Relaxed structures: I41/a ZrGeO4(001) on C2/c LiTa3O8(010)

2 cells of ZrGeO4(001) on 1 of LiTa3O8(010), with [100] along [001]; the film is strained by +3.3% and −3.7% in the plane and +0.6% along its normal. The learned potential PET-MAD placed the film on the substrate, for up to three pairs of terminations. DFT then relaxed up to 6 Å on each side of the interface, with the rest of the substrate held and the rest of the film rigid, and the same atoms of each slab alone.

The interface (14 Ge, 8 Li, 120 O, 24 Ta and 14 Zr atoms), relaxed in r2SCAN+rVV10:
180
Lattice="5.0269 0 0 -0.1262 9.3838 0 0 0 53.76" pbc="T T F"
O 1.967 3.481 6.75
O 0.41 5.913 6.744
O 0.037 1.091 6.84
O 2.349 8.295 6.836
Li 3.706 4.686 7.182
Ta 3.769 -0.001 7.622
Ta 1.111 2.512 7.928
Ta 1.274 6.874 7.924
O 2.673 1.277 8.423
O 4.499 3.36 8.415
O 2.914 6.025 8.412
O 4.742 8.112 8.425
O 1.991 3.361 9.569
O 0.398 6.023 9.566
O 0.17 1.155 9.678
O 2.217 8.232 9.676
Ta 3.628 2.515 10.012
Ta 3.787 6.867 10.007
Li 1.197 4.691 10.808
Ta 1.13 9.382 10.886
O 2.812 1.161 11.114
O 4.603 8.223 11.111
O 4.469 3.626 11.242
O 2.945 5.76 11.24
O 0.494 1.093 12.451
O 1.894 8.291 12.451
O 2.084 3.596 12.66
O 0.304 5.787 12.66
Ta 3.707 4.692 12.77
Li 3.77 0 12.898
Ta 1.211 2.254 13.727
Ta 1.176 7.13 13.727
O 4.569 3.444 14.009
O 2.845 5.94 14.009
O 2.831 1.353 14.148
O 4.583 8.031 14.148
O 0.317 1.353 15.296
O 2.07 8.031 15.296
O 2.056 3.444 15.435
O 0.331 5.94 15.435
Ta 3.725 2.254 15.717
Ta 3.689 7.13 15.717
Li 1.257 0 16.546
Ta 1.194 4.692 16.674
O 4.597 3.596 16.784
O 2.817 5.787 16.784
O 3.007 1.093 16.993
O 4.407 8.291 16.993
O 1.957 3.599 18.201
O 0.43 5.785 18.201
O 0.367 1.096 18.41
O 2.021 8.288 18.41
Ta 3.77 0 18.52
Li 3.707 4.692 18.648
Ta 1.239 2.438 19.477
Ta 1.148 6.946 19.477
O 2.908 1.248 19.759
O 4.506 8.136 19.759
O 4.646 3.339 19.897
O 2.768 6.045 19.897
O 2.133 3.339 21.046
O 0.254 6.045 21.046
O 0.394 1.248 21.185
O 1.993 8.136 21.185
Ta 3.753 2.438 21.466
Ta 3.662 6.946 21.466
Li 1.194 4.692 22.296
Ta 1.257 0 22.424
O 2.88 1.096 22.534
O 4.534 8.288 22.534
O 4.47 3.599 22.743
O 2.944 5.785 22.743
O 1.895 8.299 23.95
O 0.494 1.085 23.951
O 2.105 3.571 24.113
O 0.282 5.811 24.111
Ta 3.707 4.691 24.291
Li 3.77 0.002 24.425
Ta 1.236 2.254 25.196
Ta 1.151 7.129 25.192
O 4.641 3.491 25.526
O 2.773 5.893 25.525
O 2.854 1.367 25.703
O 4.56 8.018 25.698
O 0.301 1.341 26.739
O 2.084 8.041 26.737
O 2.109 3.426 26.848
O 0.277 5.959 26.845
Ta 3.745 2.142 27.34
Ta 3.668 7.241 27.332
Ta 1.191 4.693 27.914
Li 1.128 9.38 27.911
O 4.594 3.695 28.362
O 2.812 5.695 28.363
O 2.801 1.044 28.455
O 4.598 8.343 28.454
O 0.047 1.397 29.368
O 2.131 3.525 29.442
O 0.245 5.863 29.44
O 2.319 7.997 29.372
Zr 3.761 0.002 30.193
Ge 1.157 2.322 30.315
Zr 3.701 4.695 30.312
Ge 1.214 7.067 30.318
O 2.158 1.14 31.128
O 0.21 8.248 31.129
O 0.229 3.551 31.195
O 2.145 5.839 31.197
O 4.631 1.082 32.036
O 2.827 3.595 32.041
O 4.573 5.794 32.04
O 2.765 8.307 32.037
Zr 1.248 0.003 32.893
Ge 3.739 2.339 32.904
Zr 1.186 4.694 32.918
Ge 3.659 7.051 32.904
O 2.415 1.536 33.771
O 0.013 3.162 33.791
O 2.358 6.227 33.791
O -0.044 7.854 33.772
O 0.062 0.807 34.694
O 2.371 3.89 34.694
O -0.001 5.498 34.694
O 2.308 8.582 34.694
Ge 3.762 0.002 35.55
Zr 1.217 2.347 35.578
Ge 3.699 4.693 35.55
Zr 1.154 7.039 35.578
O 2.882 1.254 36.434
O 4.576 3.438 36.433
O 2.819 5.946 36.434
O 4.513 8.13 36.433
O 0.369 1.256 37.344
O 2.06 3.437 37.345
O 0.306 5.947 37.344
O 1.997 8.128 37.345
Ge 1.248 0.002 38.227
Zr 3.729 2.349 38.199
Ge 1.185 4.694 38.227
Zr 3.666 7.041 38.199
O 2.577 0.805 39.082
O 4.885 3.89 39.083
O 2.514 5.497 39.082
O 4.822 8.582 39.083
O 4.916 1.544 40
O 2.544 3.153 40
O 4.853 6.236 40
O 2.481 7.845 40
Zr 3.762 0.001 40.884
Ge 1.217 2.348 40.856
Zr 3.699 4.693 40.884
Ge 1.153 7.039 40.856
O 2.094 1.092 41.739
O 0.337 3.6 41.74
O 2.031 5.784 41.739
O 0.274 8.292 41.74
O 4.603 1.085 42.673
O 2.856 3.609 42.673
O 4.54 5.777 42.673
O 2.792 8.301 42.673
Zr 1.246 0.001 43.496
Zr 1.183 4.693 43.496
Ge 3.73 2.348 43.561
Ge 3.667 7.04 43.561
O 2.378 1.521 44.351
O 0.056 3.171 44.353
O 2.315 6.213 44.351
O -0.007 7.862 44.353
O 5.013 0.873 45.39
O 2.451 3.819 45.391
O 4.95 5.565 45.39
O 2.388 8.511 45.391
Zr 1.218 2.346 46.12
Zr 1.155 7.038 46.12
Ge 3.763 0.001 46.334
Ge 3.7 4.692 46.334
O 2.663 1.194 47.066
O 4.803 3.501 47.068
O 2.599 5.886 47.066
O 4.74 8.193 47.068

The strained slab of I41/a ZrGeO4(001) alone (14 Ge, 56 O and 14 Zr atoms), relaxed in r2SCAN+rVV10:
84
Lattice="5.0269 0 0 -0.1262 9.3838 0 0 0 30.72" pbc="T T F"
O 4.984 1.34 6.513
O 2.472 3.349 6.513
O 4.921 6.032 6.513
O 2.409 8.041 6.513
Ge 1.215 2.345 7.247
Ge 1.151 7.037 7.248
Zr 3.697 4.691 7.486
Zr 3.634 9.383 7.486
O 2.131 1.132 8.193
O 0.298 3.557 8.193
O 2.068 5.824 8.193
O 0.235 8.249 8.193
O 4.605 1.071 9.222
O 2.851 3.618 9.222
O 4.542 5.763 9.222
O 2.788 8.31 9.222
Zr 1.183 4.691 10.011
Zr 1.12 9.383 10.011
Ge 3.729 2.345 10.073
Ge 3.666 7.037 10.074
O 2.394 1.53 10.902
O 0.036 3.161 10.902
O 2.331 6.221 10.902
O -0.027 7.853 10.902
O 0.06 0.803 11.833
O 2.369 3.887 11.833
O -0.003 5.495 11.833
O 2.306 8.579 11.833
Zr 1.215 2.344 12.717
Ge 3.697 4.69 12.689
Zr 1.152 7.036 12.717
Ge 3.634 9.382 12.689
O 2.88 1.251 13.573
O 4.574 3.435 13.572
O 2.817 5.943 13.573
O 4.511 8.127 13.572
O 0.367 1.252 14.483
O 2.058 3.433 14.484
O 0.304 5.944 14.483
O 1.995 8.125 14.484
Zr 3.727 2.346 15.338
Zr 3.664 7.038 15.338
Ge 1.183 4.691 15.366
Ge 1.12 9.383 15.366
O 2.575 0.802 16.221
O 4.884 3.887 16.222
O 2.512 5.494 16.221
O 4.821 8.579 16.222
O 4.914 1.541 17.139
O 2.542 3.149 17.139
O 4.851 6.233 17.139
O 2.479 7.841 17.139
Ge 1.215 2.344 17.995
Zr 3.697 4.69 18.023
Ge 1.152 7.036 17.995
Zr 3.634 9.382 18.023
O 2.092 1.089 18.878
O 0.335 3.597 18.879
O 2.029 5.781 18.878
O 0.272 8.289 18.879
O 4.601 1.081 19.812
O 2.854 3.606 19.812
O 4.538 5.773 19.812
O 2.791 8.298 19.812
Zr 1.181 4.69 20.636
Zr 1.118 9.382 20.636
Ge 3.728 2.344 20.7
Ge 3.665 7.036 20.7
O 2.377 1.518 21.49
O 0.054 3.167 21.492
O 2.313 6.209 21.49
O -0.009 7.859 21.492
O 5.011 0.87 22.529
O 2.449 3.816 22.53
O 4.948 5.562 22.529
O 2.386 8.508 22.53
Zr 1.216 2.343 23.259
Zr 1.153 7.034 23.259
Ge 3.698 4.689 23.473
Ge 3.635 9.381 23.473
O 2.661 1.191 24.205
O 4.801 3.497 24.206
O 2.598 5.883 24.205
O 4.738 8.189 24.206
